Relaxed structures from a DFT study of randomly placed Ta atoms on Si sites in TaSi2 (P6222); 12.2 per 100 lattice sites, or 18% of the Si sites

They can include metastable forms, forms that only their symmetry keeps from distorting, and reference structures, such as a clean host or a free molecule. Many lattices were held, and may come from another functional. Learned potentials proposed many of the starting structures, and made any amorphous part.

A periodic cell (103 Si and 86 Ta atoms), relaxed in PBEsol with the lattice free:
189
Lattice="-11.9933 4.2281 0.0707 2.4492 4.1474 -13.5701 -7.1043 -12.5336 -6.7708" pbc="T T T"
Si -15.508 -3.471 -19.255
Ta -10.709 -6.338 -19.188
Ta -5.911 -6.189 -19.169
Si -13.007 -4.741 -19.238
Si -8.164 -4.758 -19.078
Si -11.935 -5.5 -17.06
Si -4.748 -7.08 -16.992
Ta -14.366 -4.202 -17.049
Ta -7.128 -8.342 -16.937
Si -9.513 -7.074 -16.942
Si -7.075 -5.518 -16.906
Ta -9.44 -4.339 -16.949
Ta -4.717 -4.212 -16.916
Ta -11.933 -2.78 -16.883
Si -7.139 -2.849 -16.883
Si -2.341 -2.847 -16.937
Si -4.721 -1.405 -16.931
Ta -7.09 -0.023 -16.867
Ta -11.972 0.095 -16.874
Ta -9.524 -1.525 -16.81
Si -14.301 -1.391 -16.847
Si -15.7 -4.706 -14.875
Si -10.991 -4.562 -14.866
Ta -13.163 -6.115 -14.764
Si -8.353 -9.032 -14.656
Si -10.837 -7.563 -14.726
Si -5.95 -7.63 -14.696
Ta -8.403 -6.253 -14.72
Ta -3.705 -6.104 -14.705
Si -6.069 -4.723 -14.69
Si -3.491 -3.418 -14.682
Ta -5.933 -2.064 -14.672
Ta -3.45 -0.688 -14.682
Si -1.134 0.731 -14.725
Ta -8.333 2.07 -14.673
Si -10.802 3.528 -14.706
Si -8.372 4.848 -14.729
Ta -8.542 -3.422 -14.551
Si -13.195 -0.662 -14.584
Si -8.33 -0.7 -14.558
Si -10.666 0.721 -14.648
Si -5.867 0.68 -14.635
Ta -13.086 2.088 -14.643
Ta -3.527 2.084 -14.632
Si -6.052 3.474 -14.636
Ta -13.462 -3.374 -14.512
Ta -10.805 -1.885 -14.382
Ta -10.305 -8.957 -12.568
Ta -15.39 -5.993 -12.631
Ta -10.367 -5.89 -12.637
Si 1.152 3.596 -12.63
Ta -8.314 6.362 -12.621
Ta -5.708 -6.1 -12.508
Si -1.139 -0.658 -12.465
Si -8.262 0.724 -12.46
Ta -10.757 2.207 -12.513
Ta -7.972 -7.532 -12.352
Ta -12.574 -7.39 -12.401
Si -12.912 -4.75 -12.411
Si -3.394 -4.759 -12.405
Si -5.896 -3.388 -12.366
Si -15.355 -3.319 -12.396
Ta -3.475 -2.084 -12.389
Si -5.819 -0.63 -12.44
Si -13.164 0.763 -12.364
Ta -5.921 2.112 -12.404
Ta -1.155 2.076 -12.352
Si -8.323 3.489 -12.446
Si -3.477 3.482 -12.403
Si -6.067 4.836 -12.427
Si -10.772 4.939 -12.409
Si -1.225 4.879 -12.355
Si -5.731 -8.912 -12.334
Si -8.061 -4.794 -12.293
Si -3.569 0.681 -12.328
Si -10.624 -3.318 -12.204
Ta -8.236 -2.004 -12.222
Ta -12.972 -1.92 -12.218
Si -10.583 -0.49 -12.249
Si -9.686 -7.254 -10.347
Si -14.265 -6.941 -10.302
Ta -4.789 4.199 -10.272
Ta -9.673 6.871 -10.34
Ta -16.807 -6.065 -10.185
Ta -11.76 -5.682 -10.209
Ta -14.199 -4.195 -10.158
Ta -11.969 0.029 -10.153
Ta -7.113 -0.01 -10.16
Ta -9.511 1.391 -10.23
Si -4.767 1.351 -10.17
Si -11.925 2.815 -10.151
Si -2.364 2.854 -10.159
Ta -9.572 4.151 -10.183
Si -7.243 5.529 -10.239
Si -7.189 -11.224 -10.061
Ta -9.591 -10.071 -10.137
Ta -4.767 -7.424 -10.147
Si -7.103 -5.658 -10.071
Ta -4.747 -4.292 -10.11
Si -2.345 -2.883 -10.113
Ta -4.745 -1.501 -10.125
Si -14.425 -1.387 -10.099
Ta -2.3 -0.027 -10.125
Si 0.033 1.278 -10.122
Si -7.155 2.854 -10.142
Ta -12.089 -8.588 -9.98
Ta -9.429 -4.085 -10.004
Si -7.069 -2.878 -10.008
Si -11.903 -2.806 -9.991
Si -9.506 -1.322 -10.007
Ta -7.304 -8.503 -9.923
Si -8.572 -11.534 -7.969
Ta -15.647 -7.564 -8.01
Si -15.698 -4.8 -7.98
Ta -3.471 1.98 -7.992
Si -8.323 4.905 -7.956
Si -10.901 -7.515 -7.869
Ta -3.611 -6.286 -7.862
Ta -13.253 -6.113 -7.914
Si -3.502 -3.516 -7.881
Si -3.551 -0.699 -7.855
Si -1.071 0.597 -7.925
Si -10.707 0.667 -7.876
Ta -8.36 2.12 -7.902
Ta 1.208 2.158 -7.88
Si -10.726 3.469 -7.921
Si -13.415 -9.064 -7.845
Si -8.644 -8.886 -7.779
Si -6.057 -7.531 -7.789
Ta -8.465 -6.196 -7.844
Si -10.828 -4.755 -7.836
Si -6.015 -4.838 -7.832
Si -13.112 -3.468 -7.762
Si -8.274 -3.473 -7.774
Ta -10.654 -2.089 -7.774
Ta -13.075 -0.783 -7.836
Si -8.343 -0.601 -7.816
Si -5.903 0.714 -7.815
Ta -13.097 2.096 -7.797
Ta -5.891 3.485 -7.809
Ta -6.194 -10.184 -7.746
Ta -5.951 -2.05 -7.73
Ta -10.966 -10.217 -7.63
Ta -13.026 -7.609 -5.701
Si -3.455 -4.864 -5.688
Si -0.9 -0.745 -5.699
Ta -0.84 1.983 -5.718
Si -10.515 4.82 -5.7
Si -8.392 -7.6 -5.573
Ta -10.662 -6.152 -5.599
Ta -5.953 -6.207 -5.587
Ta -15.675 -6.145 -5.63
Si -8.287 -4.802 -5.573
Si -15.632 -3.457 -5.576
Si -5.999 -3.512 -5.602
Ta -8.297 -2.074 -5.567
Ta -3.472 -2.109 -5.635
Si -10.587 -0.625 -5.59
Si -13.155 0.635 -5.597
Si -3.309 0.713 -5.627
Ta -10.608 2.099 -5.648
Ta -7.774 3.78 -5.56
Si -5.906 -8.92 -5.536
Si -13.185 -4.923 -5.511
Si -10.819 -3.482 -5.512
Si -5.794 -0.655 -5.514
Ta -8.08 0.874 -5.523
Ta -13.163 -2.134 -5.444
Ta -5.521 2.017 -5.374
Ta -4.721 -4.224 -3.489
Si -2.33 -3 -3.454
Ta -2.125 -0.33 -3.522
Ta -9.467 3.694 -3.541
Si -4.683 -1.515 -3.382
Si -9.563 -1.428 -3.353
Ta -11.954 -0.149 -3.368
Si -11.884 2.501 -3.447
Si -11.947 -2.899 -3.289
Si -7.125 -2.921 -3.323
Si -14.386 -1.343 -3.311
Si -9.569 1.087 -3.301
Si -7.187 2.452 -3.326
Ta -7.092 -0.186 -3.217
Si -4.708 1.108 -3.084
Ta -11.123 3.868 -1.403
Ta -13.224 2.043 -1.159
Ta -3.571 -0.561 -1.148
Ta -8.49 2.003 -1.071
Si -6.053 0.642 -0.987

A periodic cell (103 Si and 86 Ta atoms), relaxed in PBEsol with the lattice free:
189
Lattice="-2.4642 4.1898 13.6718 11.9517 -4.1448 6.7555 7.1908 12.4782 -0.0095" pbc="T T T"
Ta 1.253 0.735 1.079
Si 3.558 4.845 1.092
Ta 6.011 6.234 1.24
Si 5.994 9 1.165
Si 4.754 1.282 3.295
Si 2.365 2.772 3.345
Ta 4.761 4.1 3.28
Si 9.632 6.984 3.336
Si 4.751 -1.318 3.401
Si -0.045 1.32 3.359
Si 7.216 2.671 3.361
Si 7.218 5.385 3.418
Si 2.4 5.467 3.374
Ta 7.174 8.203 3.395
Ta 11.977 8.329 3.392
Si 4.791 9.663 3.387
Si 9.582 9.654 3.395
Ta 7.221 10.974 3.381
Ta 2.378 -0.006 3.489
Si 4.802 6.923 3.451
Ta 5.818 2.083 5.492
Ta 8.381 6.391 5.532
Si 5.984 -0.694 5.551
Si 10.687 -0.638 5.587
Ta 1.208 2.147 5.627
Ta 8.25 3.546 5.617
Si 3.516 3.576 5.558
Si 10.698 4.808 5.596
Ta 3.48 6.365 5.647
Si 10.706 7.715 5.603
Si 13.225 8.995 5.615
Si 8.392 9.093 5.595
Ta 10.797 10.447 5.614
Si 6.015 13.257 5.642
Ta 8.412 -2.141 5.666
Si 3.62 0.677 5.672
Ta 8.262 0.706 5.674
Ta 10.76 2.095 5.743
Si 13.052 3.523 5.74
Si 1.226 4.885 5.654
Ta 5.834 5.03 5.684
Ta 13.099 6.254 5.676
Si 15.454 7.658 5.672
Si 3.575 9.079 5.679
Ta 5.931 10.428 5.691
Si 8.251 11.923 5.674
Si 5.949 7.717 5.752
Ta 10.765 -2.044 7.775
Si 13.193 -0.67 7.85
Ta 5.986 0.705 7.846
Ta 3.576 2.182 7.822
Si 6.099 3.456 7.81
Si 1.256 3.557 7.834
Si 3.556 4.894 7.844
Ta 15.602 6.243 7.821
Ta 10.935 6.289 7.812
Si 18.038 7.66 7.834
Si 10.707 8.999 7.799
Ta 13.119 10.365 7.845
Ta 8.452 10.514 7.797
Si 8.305 -0.697 7.913
Ta 13.132 2.076 7.93
Si 15.618 3.506 7.936
Si 10.742 3.562 7.926
Si 13.177 4.86 7.923
Ta 1.16 6.293 7.895
Si 3.591 7.706 7.942
Si 13.264 7.674 7.864
Si 15.545 9.022 7.942
Si 10.806 11.855 7.902
Si 10.72 0.649 7.976
Ta 8.362 5.015 7.953
Ta 8.303 7.738 7.997
Ta 3.52 10.351 8.044
Ta 5.836 11.855 7.974
Si 8.33 13.218 7.98
Ta 5.99 14.636 7.956
Ta 8.466 2.078 8.079
Ta 5.853 6.342 8.081
Si 5.964 9.134 8.078
Ta -0.057 4.219 10.004
Ta 11.951 8.336 10.034
Ta 9.587 -1.43 10.114
Ta 4.707 4.164 10.065
Si 2.329 5.445 10.134
Si 12.023 5.51 10.143
Ta 2.31 8.314 10.121
Si 9.472 9.427 10.058
Ta 7.145 0.033 10.182
Ta 11.986 0.011 10.219
Si 4.713 1.377 10.152
Ta 2.261 2.647 10.176
Si 11.966 2.839 10.163
Si 7.1 2.854 10.187
Ta 14.352 4.111 10.169
Si 7.245 5.565 10.237
Ta 9.661 6.717 10.219
Ta 14.372 6.903 10.201
Ta 16.762 8.259 10.158
Si 14.391 9.702 10.172
Si 12.004 11.068 10.154
Si 9.56 1.276 10.298
Ta 9.564 4.001 10.282
Si 4.805 9.782 10.289
Ta 7.264 10.91 10.268
Ta 9.606 12.368 10.342
Si 7.143 13.747 10.286
Si 4.657 6.966 10.355
Ta 7.023 8.204 10.45
Ta 4.744 12.541 10.391
Ta 5.88 2.225 12.403
Ta 10.723 2.192 12.432
Ta -1.108 3.338 12.404
Si 3.508 3.549 12.45
Si 13.045 3.566 12.422
Si 1.084 4.821 12.413
Si 10.732 4.935 12.412
Ta 5.799 5.018 12.375
Ta 13.073 9.09 12.43
Ta 10.575 10.446 12.382
Si 10.657 -0.595 12.457
Si 8.204 0.765 12.514
Si 8.2 3.602 12.489
Ta 3.335 6.275 12.535
Ta 13.093 6.27 12.49
Si 1.039 7.734 12.454
Si 10.738 7.755 12.454
Ta 3.379 9.101 12.482
Ta 15.545 10.469 12.463
Ta 13.032 11.885 12.544
Ta 8.32 6.324 12.577
Si 5.74 7.689 12.646
Si 15.462 7.721 12.58
Si 8.324 9.03 12.565
Ta 5.895 10.43 12.633
Si 3.479 11.809 12.648
Si 8.257 11.832 12.613
Si 6.019 13.106 12.579
Si 10.757 13.271 12.602
Ta 8.448 14.492 12.653
Si 10.696 0.753 14.587
Ta 8.417 2.258 14.729
Si 5.997 3.583 14.669
Si 10.785 3.552 14.697
Si 3.499 4.85 14.741
Si 13.035 4.869 14.695
Ta 10.685 6.244 14.657
Ta 8.292 -0.555 14.806
Si 1.1 3.568 14.804
Si 8.299 4.927 14.797
Ta 1.176 6.323 14.77
Ta 5.967 6.264 14.84
Si 3.613 7.676 14.795
Si 8.409 7.717 14.766
Si 5.868 8.984 14.793
Si 10.747 8.987 14.828
Si 15.448 9.093 14.81
Ta 8.39 10.434 14.818
Si 5.999 11.825 14.843
Si 10.836 11.863 14.779
Ta 5.958 14.533 14.771
Ta 5.97 0.893 14.869
Ta 3.437 2.148 14.873
Ta 13.112 7.633 14.879
Ta 13.089 10.42 14.943
Si 8.268 13.153 14.872
Si 11.937 2.861 16.912
Ta 4.715 4.134 16.93
Si 11.906 5.579 16.948
Ta 7.157 8.336 16.935
Si 9.513 1.293 16.983
Si 7.077 2.813 17.047
Ta 9.523 4.071 16.993
Si 16.677 11.107 16.992
Si 7.139 5.554 17.118
Ta 9.538 6.858 17.068
Si 9.519 9.641 17.075
Si 14.286 9.654 17.096
Si 11.876 11.193 17.131
Si 11.86 13.837 17.109
Si 14.366 6.929 17.155
Ta 11.886 8.354 17.249
Ta 14.288 12.463 17.228
Ta 10.683 2.23 19.144
Si 8.514 0.657 19.348
Si 10.652 4.921 19.287
Ta 12.979 6.327 19.338
Ta 15.474 10.391 19.281
Si 13.157 9.015 19.371

A periodic cell (103 Si and 86 Ta atoms), relaxed in PBEsol with the lattice free:
189
Lattice="-4.7901 -0.1093 13.5622 12.0136 -4.2143 6.8292 7.2166 12.5212 -0.091" pbc="T T T"
Si 1.185 0.686 1.141
Ta 5.969 6.235 1.106
Si 5.948 8.935 1.098
Ta 8.384 10.435 1.078
Si 3.537 4.674 1.315
Ta 7.246 8.407 3.242
Si 9.608 7.04 3.273
Si 4.852 7.05 3.32
Si 9.596 9.751 3.307
Si 7.224 11.2 3.323
Si 4.782 -1.25 3.403
Ta 2.4 -0.006 3.412
Si 0.043 1.338 3.449
Si 4.786 1.429 3.389
Si 7.211 2.848 3.425
Si 7.179 5.575 3.362
Si 4.817 9.698 3.396
Ta 7.151 0.069 3.493
Ta 2.381 2.818 3.467
Ta 4.838 4.186 3.544
Si 2.376 5.555 3.47
Ta 11.207 4.677 5.383
Ta 13.378 6.334 5.393
Si 13.273 9.068 5.446
Ta 10.801 1.901 5.541
Ta 3.797 6.169 5.512
Ta 8.552 6.217 5.515
Si 10.844 7.666 5.466
Si 3.644 9.01 5.542
Si 8.488 9.006 5.521
Si 8.497 0.586 5.634
Ta 13.46 3.115 5.648
Si 8.538 3.512 5.585
Ta 6.155 7.593 5.626
Si 15.684 7.613 5.592
Ta 6.076 10.424 5.61
Ta 10.825 10.451 5.554
Ta 8.477 -2.117 5.685
Si 1.164 -0.671 5.674
Si 5.931 -0.655 5.678
Si 10.806 -0.747 5.689
Si -1.21 0.591 5.673
Si 3.647 0.69 5.66
Ta 6.063 2.046 5.652
Si 1.269 4.739 5.738
Si 6.184 4.819 5.711
Ta 1.143 2.033 5.799
Si 3.634 3.414 5.754
Ta 8.391 2.044 7.744
Ta 13.387 4.932 7.73
Ta 10.76 6.3 7.695
Si 8.408 7.692 7.738
Si 10.858 0.628 7.845
Si 8.499 4.789 7.797
Ta 3.613 7.602 7.807
Ta 13.249 7.732 7.751
Si 10.803 8.981 7.812
Si 15.619 9.006 7.827
Ta 3.704 10.389 7.81
Ta 8.448 10.415 7.797
Ta 6.024 -2.054 7.864
Si 13.236 -0.808 7.937
Si 3.654 -0.697 7.897
Si 8.486 -0.694 7.946
Si 6.008 0.687 7.93
Ta 3.594 2.003 7.937
Ta 10.991 3.386 7.865
Si 15.639 3.437 7.949
Si 5.993 3.486 7.914
Ta 15.812 6.254 7.889
Si 18.145 7.681 7.895
Si 6.001 9.001 7.872
Si 6.075 11.795 7.87
Ta 10.808 -2.146 7.976
Si 1.152 0.603 7.955
Ta -1.213 2.004 7.956
Si 1.227 3.431 8.002
Ta 3.572 4.885 7.965
Ta 6.148 6.202 7.993
Ta 13.298 1.862 8.056
Ta 1.027 6.143 8.075
Si 11.948 5.48 9.914
Ta 9.525 6.748 10.008
Si 14.343 6.825 9.977
Ta 16.882 8.354 10.015
Si 9.586 9.549 10.005
Si 4.769 -1.388 10.119
Ta 2.407 -0.085 10.144
Si -0.016 1.227 10.143
Ta 9.637 1.252 10.093
Si 2.4 2.773 10.149
Ta 9.548 3.998 10.115
Si 4.757 6.82 10.146
Ta 7.167 8.296 10.101
Ta 11.994 8.322 10.138
Si 4.759 9.553 10.103
Si 7.243 11.092 10.076
Si 7.21 -2.965 10.198
Ta 7.16 -0.235 10.237
Ta -2.367 -0.101 10.219
Ta 12.009 -0.108 10.192
Si 4.785 1.241 10.237
Ta 7.147 2.534 10.173
Ta -0.034 4.046 10.21
Ta 14.39 4.052 10.163
Si 7.201 5.272 10.175
Si 9.64 -1.452 10.261
Si 11.939 2.703 10.323
Ta 4.784 4.045 10.272
Si 2.319 5.506 10.266
Ta 2.428 8.182 10.3
Ta 3.587 -2.218 12.284
Ta 1.213 1.916 12.32
Ta 10.871 4.714 12.321
Ta 8.362 6.203 12.308
Ta 13.227 6.163 12.254
Si 10.785 7.54 12.284
Si 5.961 7.583 12.329
Ta 15.548 7.598 12.278
Si 8.48 8.92 12.285
Ta 6.06 10.322 12.334
Si 1.212 -0.789 12.41
Si -1.109 0.498 12.405
Si 3.619 0.534 12.415
Si -1.184 3.263 12.41
Si 8.455 3.254 12.386
Si 1.341 4.685 12.39
Si 6.117 4.695 12.422
Ta 3.672 6.123 12.445
Si 3.683 8.943 12.43
Si 13.23 8.955 12.383
Si 3.653 11.733 12.418
Ta 8.406 -2.148 12.52
Si 5.903 -0.782 12.504
Si 10.748 -0.791 12.515
Si 8.417 0.593 12.451
Ta 13.387 3.248 12.547
Si 3.538 3.363 12.47
Si 1.277 7.487 12.498
Ta 10.826 1.848 12.571
Ta 5.926 1.946 12.568
Ta -0.993 5.872 12.658
Ta 8.429 4.822 14.54
Ta 10.775 6.197 14.522
Si 8.283 7.578 14.47
Si 5.901 8.924 14.54
Si 10.846 8.932 14.549
Ta -1.213 1.857 14.611
Si 3.508 4.709 14.637
Ta 5.911 6.199 14.583
Ta 13.198 7.533 14.649
Si 3.663 7.582 14.624
Ta 8.32 10.296 14.579
Ta 3.482 -0.916 14.699
Si -1.153 -0.791 14.691
Si 1.19 0.571 14.674
Ta 8.37 1.927 14.717
Ta 3.609 1.965 14.686
Ta 1.129 3.31 14.674
Si 6.053 3.425 14.678
Si 8.357 -3.64 14.791
Ta 6.023 -2.151 14.756
Si 8.465 -0.776 14.767
Si 5.92 0.522 14.755
Si 10.736 0.536 14.819
Si 10.79 3.429 14.758
Si 13.279 4.864 14.838
Si 7.215 5.69 16.736
Ta 9.583 7.225 16.69
Ta 4.758 4.097 16.801
Ta 7.149 8.415 16.772
Si 4.771 1.234 16.9
Si 7.119 2.769 16.918
Ta 9.366 4.184 16.898
Si 9.665 9.869 16.863
Si 7.243 -2.964 16.975
Si 9.603 -1.446 17.013
Si 4.846 -1.323 17.006
Ta 7.232 -0.066 16.994
Ta 11.905 5.728 17.023
Ta 14.429 6.794 16.997
Ta 12.039 8.556 17.006
Si 9.641 1.299 17.055
Ta 11.852 2.915 17.169
Ta 8.467 -2.273 19.247
Si 10.815 4.56 19.232
Si 6.168 -3.667 19.313
Si 8.547 0.371 19.306
Ta 13.253 6.083 19.383
